Relaxed structures: In0.5Ga0.5As/InAs0.25P0.75 on InP(001)

Each layer is strained to the substrate's lattice, and an alloy is one quasirandom cell.

A superlattice of the two layers (As30Ga12In36P18), relaxed in r2SCAN:
96
Lattice="8.3226 0 0 0 8.3226 0 0 0 35.5129" pbc="T T T"
Ga 4.187 4.175 0.659
Ga 8.292 4.221 0.692
Ga 4.182 8.305 0.663
In 8.303 8.271 0.734
As 2.088 4.172 1.981
As 2.209 0.001 2.105
As 6.228 4.245 2.08
As 6.113 8.233 2.186
In 2.128 2.129 3.609
In 6.203 2.113 3.621
In 2.129 6.204 3.617
Ga 6.186 6.201 3.579
As 8.204 6.241 4.983
As 0.008 2.074 5.121
As 4.277 6.138 5.131
As 4.163 2.191 5.249
Ga 4.205 4.203 6.643
In 8.286 4.202 6.621
In 4.199 8.29 6.646
In 8.278 8.275 6.631
As 2.185 4.27 8.039
As 6.142 4.166 8.156
As 2.075 8.212 8.158
As 6.241 0.006 8.275
Ga 2.122 6.202 9.547
In 2.116 2.116 9.554
Ga 6.204 2.123 9.577
Ga 6.211 6.21 9.561
As 0.006 6.133 10.854
As 8.22 2.196 10.963
As 4.166 6.239 10.974
As 4.264 2.08 11.083
Ga 4.19 4.196 12.39
Ga 8.289 4.203 12.368
Ga 4.204 8.283 12.4
In 8.289 8.291 12.351
As 2.073 4.165 13.686
As 2.171 0.004 13.762
As 6.245 4.272 13.79
As 6.162 8.215 13.887
In 2.1 2.106 15.304
In 6.227 2.113 15.296
In 2.089 6.225 15.3
Ga 6.23 6.211 15.313
As 8.319 2.093 16.847
As 4.259 6.206 16.774
As 8.222 6.229 16.762
As 4.168 2.112 16.883
In 4.179 4.195 18.441
In 8.303 4.182 18.411
In 4.222 8.288 18.354
In 8.258 8.301 18.366
P 2.077 4.191 19.88
P 6.245 4.172 19.92
As 2.085 8.295 19.859
P 6.233 8.311 19.906
In 2.12 2.117 21.361
In 6.202 2.078 21.369
In 2.078 6.209 21.429
In 6.242 6.244 21.403
As 0.002 2.083 22.89
P 4.159 2.086 22.891
P 4.166 6.236 22.883
P 8.316 6.237 22.885
In 4.163 4.17 24.37
In 8.32 4.208 24.408
In 0.003 8.274 24.399
In 4.158 8.313 24.361
P 2.089 4.186 25.862
P 6.233 4.186 25.858
P 2.088 8.295 25.857
P 6.234 8.296 25.853
In 2.077 2.076 27.29
In 6.244 2.082 27.282
In 2.083 6.244 27.379
In 6.239 6.238 27.37
As 4.165 2.077 28.848
P 4.164 6.243 28.845
As 8.317 2.085 28.859
P 8.318 6.233 28.859
In 0.003 4.2 30.402
In 4.158 4.208 30.358
In 4.195 8.273 30.364
In 8.284 8.28 30.373
P 6.218 4.181 31.842
P 2.105 4.175 31.859
As 2.084 8.31 31.902
P 6.234 8.297 31.884
In 6.184 2.096 33.305
In 2.143 2.139 33.39
In 2.1 6.183 33.414
In 6.221 6.219 33.366
As 8.292 2.177 34.846
P 8.309 6.145 34.83
P 4.197 2.084 34.915
P 4.175 6.236 34.899
